Relaxed structures from a DFT study of interstitial H near the interface of amorphous Al2O3 on amorphous InGa3Zn2O8

They can include metastable forms and reference structures, such as a clean host or a free molecule. Learned potentials proposed many of the starting structures, and made any amorphous part.

A periodic cell (Al52Ga30HIn10O158Zn20, charge +1), relaxed in r2SCAN:
271
Lattice="11 0 0 0 11 0 0 0 25.3497" pbc="T T T"
Ga 8.331 3.638 0.054
O 9.451 5.229 0.234
O 7.902 9.334 0.207
In 2.452 3.915 0.334
O 0.301 10.034 0.273
Zn 7.453 0.209 0.633
Zn 3.588 0.794 0.673
Ga 5.57 5.147 0.917
O 6.039 7.062 0.942
Ga 3.281 7.327 1.026
Ga 9.605 9.116 0.988
O 5.738 3.147 1.147
O 3.731 5.503 1.097
In 0.088 6.266 1.312
O 1.495 7.872 1.253
O 0.239 1.122 1.744
O 2.942 2.389 1.663
O 3.325 10.196 1.689
Zn 10.7 2.996 1.82
O 8.745 3.21 1.774
Zn 1.457 10.018 1.859
O 6.259 0.369 2.156
O 8.964 10.556 2.156
O 0.635 4.559 2.431
O 9.899 7.754 2.37
Ga 6.003 2.102 2.603
O 4.061 7.855 2.643
O 6.117 5.312 2.8
Ga 5.787 7.203 2.949
Ga 10.249 0.422 3.175
Zn 8.01 4.187 3.249
O 7.309 8.105 3.309
Ga 2.791 2.095 3.445
Ga 3.871 9.933 3.412
In 7.257 10.134 3.535
O 0.424 9.939 3.575
O 4.623 2.555 3.849
O 1.131 6.8 3.885
Ga 10.947 8.166 3.877
O 7.201 2.502 3.964
Zn 4.793 4.599 3.967
O 2.822 0.406 4.055
Ga 1.277 4.881 4.128
Zn 8.534 7.062 4.222
O 10.041 1.88 4.284
Zn 3.026 7.146 4.277
O 5.394 9.937 4.426
O 1.726 2.99 4.596
O 3.127 5.195 4.694
O 8.609 5.272 4.653
O 2.969 8.976 4.939
O 8.687 10.753 4.939
O 5.099 7.24 4.992
Zn 1.651 10.429 5.147
Ga 8.35 1.627 5.175
O 9.893 7.973 5.409
Ga 5.489 2.45 5.548
O 5.878 4.259 5.684
Zn 10.748 2.927 5.822
O 0.537 4.737 5.862
Ga 4.636 8.876 5.902
O 6.699 1.192 6.126
Zn 4.801 5.956 6.355
O 8.822 2.851 6.548
In 2.464 3.856 6.544
In 7.741 4.864 6.565
O 4.044 2.411 6.727
Zn 10.744 6.312 6.675
In 9.171 9.623 6.682
O 0.536 10.251 6.654
O 4.535 10.46 6.966
O 7.119 9.193 7.172
Ga 6.309 10.825 7.332
O 0.966 2.447 7.447
O 1.394 7.054 7.39
O 9.21 5.824 7.621
O 6.265 6.11 7.635
O 3.679 5.109 7.726
O 4.208 8.069 7.738
Zn 1.463 0.561 7.798
Ga 0.897 8.722 7.763
O 8.935 0.222 8.138
Ga 4.463 1.92 8.442
O 10.133 8.699 8.358
In 8.06 2.153 8.486
Ga 3.862 9.806 8.639
O 6.137 1.14 8.699
Zn 2.912 6.716 8.7
O 7.129 4.019 8.758
In 6.183 7.869 8.783
O 3.161 0.75 8.893
Ga 5.389 4.861 8.87
O 2.018 9.587 8.867
Ga 0.378 2.748 9.213
Zn 8.843 5.089 9.351
O 9.644 3.215 9.553
O 5.465 9.703 9.629
O 0.274 0.893 9.735
O 4.536 3.303 9.655
O 1.63 3.96 9.819
Ga 9.508 7.879 9.861
Ga 9.607 10.973 9.867
O 4.847 6.309 9.953
O 7.776 7.345 9.986
Zn 1.956 0.079 10.385
O 10.049 6.24 10.476
Zn 6.276 0.232 10.568
O 8.197 1.024 10.584
O 2.082 6.949 10.577
Ga 3.106 3.341 10.816
O 9.837 9.452 10.938
In 0.776 5.397 11.205
O 3.012 9.799 11.309
O 2.47 1.754 11.521
In 9.168 2.597 11.703
Zn 7.88 6.33 11.738
Ga 4.462 6.357 11.765
Ga 2.207 8.288 11.874
O 3.541 4.673 12.033
O 5.312 1.014 12.062
O 0 3.546 12.061
O 8.16 4.444 12.101
O 6.098 6.892 12.413
Zn 3.685 0.133 12.552
O 10.295 1.043 12.789
Ga 1.075 1.533 12.779
Ga 9.873 9.094 12.804
O 3.497 7.46 12.962
O 8.51 7.846 12.959
O 0.645 8.328 12.979
O 0.712 5.639 13.302
Ga 6.183 1.853 13.409
O 1.961 0.035 13.495
Ga 6.747 8.237 13.538
O 8.032 2.103 13.622
O 5.979 3.663 13.672
Al 0.161 4.065 13.84
Zn 4.093 4.119 13.768
Al 7.814 4.094 13.812
O 6.561 10.029 13.78
O 1.371 2.78 14.036
Al 0.734 7.067 14.266
O 9.713 10.02 14.392
Ga 9.444 0.936 14.567
O 9.532 4.043 14.572
O 7.493 5.599 14.789
Al 3.756 7.499 14.807
O 4.206 5.698 15.008
O 5.524 1.353 15.121
O 5.779 7.607 15.091
O 3.383 9.299 15.086
Al 2.005 10.459 15.14
O 2.108 6.826 15.287
O 10.344 7.275 15.293
Al 6.485 10.835 15.319
O 3.304 3.428 15.518
Al 5.878 5.779 15.628
Al 8.795 6.476 15.708
Al 1.495 2.506 15.814
O 8.087 0.349 15.913
O 10.555 1.909 15.856
O 0.83 4.295 15.866
Al 2.54 5.137 15.859
Al 9.957 8.987 15.874
O 2.299 0.939 16.045
O 8.293 8.204 16.079
O 0.67 9.647 16.051
Al 4.81 2.691 16.166
Al 9.86 3.573 16.368
O 5.845 4.116 16.49
O 5.76 9.8 16.526
Al 6.615 8.205 16.728
Al 4.089 9.353 16.731
O 8.161 2.867 16.932
O 9.046 5.187 16.932
O 4.111 7.641 17.015
O 6.736 6.361 17.186
Al 7.378 4.41 17.357
Al 8.051 1.209 17.471
O 2.646 5.302 17.608
O 2.929 10.177 17.648
O 4.357 1.923 17.651
O 1.613 2.575 17.772
Al 1.166 9.607 17.794
Al 2.728 1.007 17.907
O 10.392 3.477 18.211
Al 2.944 6.976 18.153
O 10.288 9.113 18.203
O 6.615 0.63 18.334
O 1.48 7.947 18.271
Al 1.287 4.34 18.366
O 9.445 0.827 18.496
O 6.946 8.541 18.45
O 0.983 0.225 18.593
Al 0.005 1.818 18.564
O 0.212 5.728 18.639
Al 7.338 6.845 18.924
Al 9.557 5.056 18.968
Al 10.836 7.438 19.017
O 7.6 4.723 19.094
O 9.074 6.845 19.118
Al 5.173 1.546 19.194
Al 6.459 10.06 19.343
Al 9.541 10.268 19.381
O 3.435 0.916 19.67
O 4.825 9.317 19.663
O 3.574 6.795 19.772
O 1.987 4.253 20.091
O 6.068 6.432 20.09
O 5.966 2.879 20.151
O 8.024 10.082 20.235
O 0.563 1.925 20.277
Al 1.115 0.165 20.479
Al 6.21 4.676 20.487
O 5.713 0.408 20.596
O 2.206 9.718 20.622
O 9.868 4.706 20.733
Al 5.012 7.816 20.652
Al 3.888 10.464 20.683
Al 3.045 5.509 20.822
O 0.247 7.466 20.753
O 10.54 10.373 20.796
Al 1.405 3.049 21.292
O 4.489 4.669 21.436
Al 6.577 1.701 21.477
Al 0.201 5.767 21.608
Al 1.823 8.142 21.569
O 8.285 2.192 21.744
O 6.355 8.527 21.688
Al 8.831 3.931 21.924
O 1.944 6.274 21.943
O 3.717 8.154 21.927
Al 7.689 9.576 21.904
O 7.275 4.831 21.985
O 2.833 2.439 22.203
O 1.143 0.413 22.278
O 0.606 4.038 22.471
O 4.003 10.894 22.536
Al 4.234 3.405 22.642
Al 10.735 10.236 22.601
O 9.205 9.085 22.714
O 7.138 0.106 22.826
O 5.725 2.463 22.846
O 10.159 6.005 23.039
Al 2.596 0.864 23.054
O 0.898 8.856 23.068
Al 8.635 1.531 23.403
Al 6.735 5.733 23.42
Al 9.481 7.535 23.533
Al 4.315 7.908 23.534
O 9.239 3.462 23.647
Al 5.471 10.738 23.559
O 5.213 6.447 23.678
O 10.055 0.555 23.836
O 7.824 7.023 24.046
Al 10.881 4.378 24.077
O 5.499 9.098 24.244
O 4.101 3.494 24.401
O 2.109 0.843 24.717
Al 5.718 2.572 24.733
O 2.965 8.054 24.67
O 6.746 4.519 24.781
Al 1.131 8.502 24.825
O 5.192 0.841 24.909
O 7.617 1.876 24.868
O 1.106 5.346 25.018
O 10.361 7.809 25.056
Al 6.745 8.099 25.053
Al 0.374 0.981 25.216
O 0.307 2.864 25.162
H 8.923 5.937 25.177

A periodic cell (Al52Ga30HIn10O158Zn20, charge +1), relaxed in r2SCAN:
271
Lattice="11 0 0 0 11 0 0 0 25.3497" pbc="T T T"
Ga 8.285 3.733 0.153
O 7.851 9.348 0.216
O 0.268 9.901 0.266
In 2.515 3.891 0.389
H 8.532 6.195 0.381
Zn 7.45 0.258 0.671
Zn 3.596 0.687 0.671
O 5.622 7.176 0.764
Ga 9.575 9.097 0.932
Ga 5.526 5.216 0.971
O 8.823 5.542 1.045
Ga 3.443 7.349 0.996
O 3.666 5.464 1.142
O 5.78 3.173 1.19
O 1.529 7.772 1.202
In 0.078 6.235 1.333
O 9.014 2.95 1.621
O 0.322 0.971 1.741
O 2.957 2.304 1.671
Zn 10.96 2.856 1.672
O 3.293 10.114 1.714
Zn 1.432 9.778 1.891
O 8.955 10.54 2.131
O 6.237 0.342 2.182
O 9.845 7.761 2.339
O 0.668 4.478 2.383
Ga 6.015 2.089 2.621
O 6 5.495 2.806
O 3.914 7.825 2.768
Zn 8.309 6.432 2.936
O 7.237 8.009 3.108
Ga 10.249 0.379 3.16
Ga 5.6 7.283 3.308
Zn 8.731 3.607 3.366
Ga 3.834 9.864 3.442
Ga 2.807 2.023 3.459
In 7.265 10.025 3.49
O 0.36 9.844 3.59
O 0.947 6.726 3.827
O 7.268 2.419 3.931
O 4.632 2.54 3.865
Zn 4.765 4.577 3.928
Ga 10.72 8.091 3.971
O 2.834 0.346 4.106
Ga 1.247 4.813 4.108
O 9.977 1.892 4.254
O 8.727 5.21 4.34
Zn 2.794 7.137 4.328
O 5.397 9.775 4.397
O 1.734 2.95 4.583
O 3.088 5.212 4.675
O 8.679 10.685 4.916
O 2.931 8.922 5.027
O 5.121 7.223 5.14
Zn 1.589 10.363 5.136
Ga 8.29 1.51 5.229
Ga 5.467 2.437 5.574
O 5.897 4.246 5.626
O 10.01 7.988 5.626
O 0.51 4.703 5.845
Zn 10.695 2.904 5.881
Ga 4.598 8.859 5.975
O 6.633 1.126 6.108
In 7.787 4.971 6.27
Zn 4.786 5.867 6.402
O 8.749 2.853 6.499
In 2.425 3.856 6.556
Zn 10.738 6.334 6.619
O 4.029 2.431 6.741
In 9.123 9.573 6.699
O 0.529 10.293 6.684
O 4.518 10.454 6.992
O 7.084 9.165 7.192
O 0.944 2.448 7.446
O 1.354 7.059 7.441
Ga 6.295 10.803 7.407
O 9.191 5.731 7.505
O 6.3 6.028 7.63
O 3.64 5.094 7.743
Zn 1.482 0.569 7.794
O 4.208 8.055 7.785
Ga 0.855 8.741 7.766
O 8.857 0.25 8.082
Ga 4.438 1.927 8.459
In 8.037 2.21 8.491
O 10.116 8.83 8.465
O 6.123 1.177 8.699
Zn 2.893 6.714 8.699
Ga 3.849 9.797 8.679
In 6.183 7.828 8.773
O 3.146 0.749 8.91
Ga 5.441 4.839 8.93
O 2.01 9.567 8.883
O 7.126 4.01 9.023
Ga 0.368 2.748 9.223
Zn 8.78 5.134 9.28
O 9.643 3.224 9.527
O 5.501 9.721 9.6
O 0.253 0.882 9.713
O 4.511 3.307 9.664
O 1.631 3.969 9.794
Ga 9.595 10.936 9.79
Ga 9.511 7.909 9.928
O 4.865 6.309 9.952
O 7.79 7.308 9.969
Zn 1.916 0.074 10.389
O 10.082 6.236 10.373
Zn 6.296 0.244 10.569
O 8.207 1.004 10.559
O 2.122 6.96 10.598
Ga 3.089 3.361 10.819
O 9.81 9.481 10.985
In 0.783 5.425 11.16
O 3.018 9.819 11.302
O 2.453 1.777 11.525
In 9.144 2.587 11.662
Zn 7.857 6.316 11.74
Ga 4.451 6.378 11.757
Ga 2.213 8.312 11.888
O 5.317 1.042 12.043
O 0.003 3.537 11.976
O 3.524 4.696 12.033
O 8.226 4.465 12.131
O 6.094 6.912 12.399
Zn 3.689 0.173 12.527
O 10.301 1.089 12.819
Ga 1.081 1.574 12.804
Ga 9.871 9.116 12.844
O 3.507 7.484 12.964
O 8.52 7.846 12.953
O 0.652 8.343 12.987
O 0.646 5.657 13.276
Ga 6.187 1.883 13.39
O 1.975 0.077 13.486
Ga 6.758 8.253 13.526
O 8.034 2.127 13.61
O 5.993 3.696 13.643
Al 0.084 4.066 13.697
Zn 4.112 4.15 13.759
Al 7.833 4.099 13.82
O 6.585 10.051 13.752
O 1.313 2.86 14.065
Al 0.727 7.072 14.269
O 9.735 10.034 14.431
Ga 9.462 0.95 14.581
O 9.562 4.037 14.584
O 7.52 5.617 14.776
Al 3.767 7.514 14.804
O 4.23 5.719 15.004
O 5.531 1.375 15.098
O 5.792 7.629 15.074
O 3.397 9.319 15.069
Al 2.031 10.489 15.124
O 2.119 6.81 15.261
O 10.362 7.295 15.325
Al 6.501 10.859 15.289
O 3.321 3.443 15.494
Al 5.903 5.802 15.609
Al 8.8 6.506 15.717
Al 1.493 2.523 15.837
O 8.092 0.382 15.897
O 10.573 1.91 15.885
Al 2.582 5.146 15.874
Al 9.985 9.008 15.944
O 2.335 0.967 16.028
O 0.718 9.669 16.03
O 0.886 4.294 16.094
O 8.299 8.23 16.071
Al 4.828 2.711 16.153
Al 9.887 3.584 16.382
O 5.867 4.136 16.461
O 5.78 9.828 16.497
Al 6.625 8.232 16.716
Al 4.113 9.386 16.707
O 8.169 2.883 16.935
O 9.053 5.196 16.92
O 4.126 7.676 17.002
O 6.746 6.389 17.162
Al 7.387 4.429 17.347
Al 8.062 1.225 17.461
O 2.72 5.328 17.618
O 2.973 10.214 17.646
O 4.399 1.961 17.651
O 1.637 2.542 17.797
Al 1.217 9.636 17.761
Al 2.776 1.039 17.91
Al 2.969 7.002 18.145
O 10.273 9.124 18.089
O 10.395 3.472 18.209
Al 1.267 4.359 18.226
O 1.498 7.973 18.226
O 6.629 0.639 18.318
O 6.939 8.565 18.44
O 9.448 0.819 18.486
Al 0.016 1.813 18.547
O 0.984 0.21 18.593
O 0.211 5.751 18.564
Al 9.562 5.071 18.941
Al 7.345 6.861 18.907
Al 10.848 7.449 18.937
O 7.602 4.791 19.071
O 9.087 6.882 19.081
Al 5.229 1.577 19.198
Al 6.479 10.093 19.35
Al 9.541 10.244 19.336
O 3.506 0.947 19.664
O 4.849 9.368 19.686
O 3.559 6.83 19.782
O 1.951 4.265 20.032
O 6.044 2.943 20.116
O 6.064 6.468 20.077
O 8.043 10.059 20.228
O 0.547 1.893 20.268
Al 1.068 0.148 20.477
Al 6.245 4.729 20.496
O 5.831 0.492 20.624
O 2.2 9.749 20.594
O 9.878 4.711 20.67
O 0.283 7.507 20.663
Al 5.005 7.838 20.652
Al 3.871 10.486 20.671
Al 3.019 5.498 20.781
O 10.522 10.316 20.772
Al 1.385 3.061 21.216
O 4.457 4.63 21.382
Al 6.651 1.862 21.456
Al 0.141 5.838 21.514
Al 1.825 8.146 21.522
O 6.34 8.537 21.698
O 1.896 6.249 21.917
O 3.68 8.201 21.893
Al 7.69 9.554 21.89
O 8.332 2.339 21.976
O 7.281 4.886 22.018
Al 8.965 4.206 22.125
O 2.763 2.452 22.226
O 1.093 0.382 22.282
O 0.503 3.99 22.402
O 4.006 10.941 22.483
Al 4.203 3.4 22.628
Al 10.715 10.166 22.583
O 9.179 9.053 22.728
O 5.702 2.469 22.837
O 9.893 6.047 22.768
O 7.196 0.068 22.883
Al 2.563 0.833 23.032
O 0.888 8.807 23.04
Al 8.511 1.31 23.437
Al 6.667 5.754 23.438
O 5.112 6.41 23.487
Al 9.359 7.483 23.543
Al 4.288 7.913 23.484
Al 5.459 10.791 23.518
O 10.022 0.471 23.87
O 9.311 3.803 23.934
Al 0.074 4.004 24.073
O 7.711 7.045 24.142
O 5.437 9.146 24.181
O 4.084 3.479 24.398
O 2.956 8.005 24.636
O 2.154 0.576 24.696
Al 5.721 2.602 24.744
O 6.672 4.552 24.812
Al 1.134 8.398 24.784
O 5.196 0.859 24.906
O 7.597 1.917 24.867
O 0.945 5.18 25.05
O 10.332 7.686 25.027
O 0.547 2.611 25.07
Al 6.629 8.179 25.067
Al 0.431 0.758 25.205

A periodic cell (Al52Ga30HIn10O158Zn20, net moment 1 μB), relaxed in r2SCAN:
271
Lattice="11 0 0 0 11 0 0 0 25.3497" pbc="T T T"
O 7.907 9.388 0.11
Ga 8.374 3.885 0.213
O 0.254 9.915 0.245
In 2.518 3.93 0.406
Zn 7.525 0.297 0.704
Zn 3.604 0.697 0.671
O 6.43 6.946 0.786
H 7.349 6.58 0.917
Ga 9.575 9.094 0.913
Ga 5.555 5.108 0.987
O 3.744 5.557 1.014
Ga 3.156 7.331 1.088
O 5.762 3.155 1.204
O 8.782 5.534 1.151
In 10.868 6.166 1.21
O 1.363 7.724 1.215
O 9.043 2.865 1.587
O 2.958 2.32 1.662
Zn 10.988 2.845 1.698
O 3.251 10.096 1.685
O 0.323 0.939 1.752
Zn 1.375 10.013 1.905
O 8.931 10.54 2.107
O 6.229 0.318 2.169
O 0.751 4.497 2.308
O 9.825 7.798 2.329
Ga 6.007 2.061 2.636
O 4 7.811 2.68
O 5.914 5.457 2.831
Zn 8.385 6.423 2.971
Ga 10.185 0.382 3.194
Zn 8.742 3.612 3.305
O 7.261 7.956 3.29
Ga 5.621 7.23 3.394
Ga 3.825 9.855 3.409
Ga 2.789 2.031 3.455
In 7.252 10.001 3.497
O 0.332 9.872 3.6
O 7.272 2.438 3.906
O 4.62 2.501 3.877
O 0.974 6.739 3.87
Ga 10.743 8.096 3.94
Zn 4.738 4.526 3.976
O 2.807 0.337 4.054
Ga 1.226 4.824 4.078
O 9.961 1.925 4.244
O 8.741 5.169 4.364
Zn 2.819 7.122 4.374
O 5.374 9.752 4.384
O 1.7 2.952 4.56
O 3.066 5.19 4.676
O 8.696 10.712 4.874
O 2.925 8.933 4.98
Zn 1.58 10.371 5.128
Ga 8.268 1.534 5.219
O 5.016 7.201 5.162
Ga 5.426 2.409 5.603
O 10.016 8.001 5.601
O 5.877 4.217 5.657
O 0.485 4.711 5.821
Zn 10.674 2.914 5.872
Ga 4.575 8.877 5.978
O 6.612 1.095 6.072
In 7.796 4.952 6.269
Zn 4.788 5.836 6.439
O 8.722 2.855 6.513
In 2.394 3.88 6.555
Zn 10.724 6.348 6.584
O 3.975 2.416 6.747
In 9.108 9.571 6.672
O 0.545 10.302 6.693
O 4.505 10.465 6.995
O 7.06 9.151 7.155
O 0.92 2.463 7.439
O 1.335 7.064 7.444
Ga 6.296 10.8 7.412
O 9.188 5.749 7.512
O 6.308 6.01 7.643
Zn 1.497 0.6 7.762
O 3.621 5.09 7.77
O 4.201 8.057 7.78
Ga 0.844 8.751 7.774
O 8.805 0.238 8.068
Ga 4.412 1.926 8.465
In 8.024 2.217 8.503
O 10.101 8.864 8.477
O 6.105 1.189 8.687
Zn 2.875 6.721 8.695
Ga 3.84 9.794 8.682
In 6.185 7.828 8.76
O 3.124 0.738 8.917
O 2.011 9.525 8.917
Ga 5.447 4.834 8.96
O 7.127 4.013 9.1
Ga 0.359 2.742 9.219
Zn 8.785 5.13 9.275
O 9.638 3.227 9.538
O 5.502 9.726 9.588
O 0.234 0.875 9.711
O 4.505 3.299 9.678
O 1.62 3.964 9.803
Ga 9.582 10.911 9.763
Ga 9.504 7.914 9.928
O 4.87 6.318 9.961
O 7.777 7.338 9.989
Zn 1.881 0.041 10.376
O 10.057 6.239 10.402
Zn 6.298 0.244 10.56
O 8.203 0.992 10.558
O 2.12 6.952 10.609
Ga 3.079 3.361 10.824
O 9.815 9.476 11.001
In 0.772 5.423 11.153
O 3.012 9.824 11.315
O 2.452 1.773 11.533
In 9.137 2.577 11.655
Zn 7.873 6.306 11.732
Ga 4.46 6.376 11.76
Ga 2.216 8.309 11.887
O 5.327 1.04 12.049
O 0.002 3.521 11.979
O 3.532 4.694 12.04
O 8.239 4.458 12.159
O 6.106 6.887 12.422
Zn 3.675 0.201 12.505
O 10.298 1.089 12.838
Ga 1.076 1.579 12.802
Ga 9.876 9.108 12.85
O 3.517 7.484 12.966
O 8.536 7.824 12.983
O 0.663 8.342 13.005
O 0.643 5.65 13.281
Ga 6.195 1.875 13.395
O 1.972 0.085 13.493
Ga 6.773 8.239 13.531
O 8.039 2.123 13.634
O 5.998 3.685 13.672
Al 0.076 4.06 13.686
Zn 4.119 4.144 13.757
Al 7.84 4.086 13.838
O 6.604 10.035 13.764
O 1.306 2.862 14.077
Al 0.737 7.064 14.272
O 9.742 10.022 14.446
Ga 9.471 0.941 14.589
O 9.574 4.039 14.607
O 7.528 5.599 14.805
Al 3.776 7.507 14.796
O 4.239 5.713 15.011
O 5.542 1.363 15.108
O 5.803 7.62 15.086
O 3.408 9.31 15.073
Al 2.041 10.482 15.119
O 2.13 6.802 15.264
O 10.381 7.281 15.342
Al 6.515 10.85 15.294
O 3.329 3.435 15.498
Al 5.907 5.796 15.621
Al 8.818 6.494 15.72
Al 1.502 2.519 15.841
O 8.102 0.376 15.908
O 10.582 1.904 15.905
Al 2.598 5.141 15.881
O 2.343 0.958 16.031
Al 9.998 8.995 15.952
O 0.735 9.655 16.029
O 0.907 4.29 16.131
O 8.312 8.212 16.085
Al 4.838 2.703 16.151
Al 9.896 3.578 16.394
O 5.867 4.131 16.479
O 5.795 9.82 16.507
Al 6.636 8.22 16.724
Al 4.128 9.377 16.705
O 8.174 2.884 16.947
O 9.064 5.194 16.941
O 4.145 7.672 17.016
O 6.745 6.38 17.183
Al 7.39 4.431 17.355
Al 8.072 1.224 17.466
O 4.405 1.952 17.649
O 2.744 5.327 17.625
O 2.993 10.204 17.648
O 1.653 2.532 17.8
Al 1.238 9.623 17.754
Al 2.784 1.028 17.904
O 10.286 9.112 18.084
O 10.407 3.462 18.214
Al 1.284 4.352 18.214
Al 2.99 6.999 18.157
O 1.514 7.964 18.231
O 6.639 0.641 18.324
O 6.952 8.56 18.449
O 9.463 0.814 18.482
Al 0.033 1.804 18.539
O 1.003 0.196 18.58
O 0.228 5.74 18.577
Al 9.575 5.062 18.941
Al 7.356 6.857 18.922
Al 10.864 7.441 18.942
O 7.601 4.792 19.082
O 9.101 6.875 19.093
Al 5.233 1.579 19.197
Al 6.487 10.089 19.35
Al 9.561 10.241 19.328
O 3.503 0.946 19.665
O 4.857 9.361 19.692
O 3.581 6.828 19.794
O 1.988 4.255 20.03
O 6.035 2.944 20.123
O 6.089 6.481 20.118
O 8.058 10.07 20.218
O 0.58 1.878 20.253
Al 1.11 0.135 20.461
Al 6.262 4.727 20.506
O 5.821 0.49 20.618
O 2.242 9.73 20.605
O 9.886 4.685 20.662
O 0.307 7.488 20.664
Al 5.015 7.848 20.682
O 10.559 10.311 20.747
Al 3.905 10.5 20.677
Al 3.043 5.494 20.792
Al 1.429 3.032 21.203
O 4.484 4.661 21.438
Al 6.654 1.853 21.464
Al 0.178 5.793 21.492
Al 1.839 8.132 21.536
O 6.323 8.6 21.72
O 1.913 6.229 21.921
O 3.694 8.143 21.945
Al 7.71 9.575 21.882
O 8.335 2.335 21.97
O 7.282 4.868 22.02
Al 8.975 4.204 22.13
O 2.802 2.433 22.222
O 1.127 0.38 22.265
O 0.535 3.953 22.377
O 4.026 10.91 22.496
Al 10.736 10.181 22.563
Al 4.219 3.397 22.657
O 9.952 6.007 22.749
O 9.22 9.07 22.672
O 5.713 2.466 22.836
O 7.198 0.07 22.877
Al 2.589 0.82 23.04
O 0.898 8.809 23.035
Al 6.674 5.733 23.447
Al 8.516 1.333 23.453
Al 9.413 7.475 23.453
Al 5.474 10.772 23.546
Al 4.249 7.912 23.565
O 5.157 6.466 23.704
O 10.041 0.489 23.837
O 9.33 3.79 23.93
O 7.74 7.093 23.859
Al 0.098 3.979 24.045
O 5.418 9.129 24.262
O 4.103 3.489 24.417
O 2.151 0.572 24.695
Al 5.781 2.596 24.745
O 2.908 8.03 24.701
O 6.694 4.494 24.79
Al 1.078 8.412 24.798
O 5.179 0.87 24.893
O 7.599 1.903 24.871
Al 6.777 8.186 24.873
O 0.958 5.181 24.996
O 10.313 7.701 24.969
O 0.553 2.607 25.072
Al 0.42 0.772 25.179
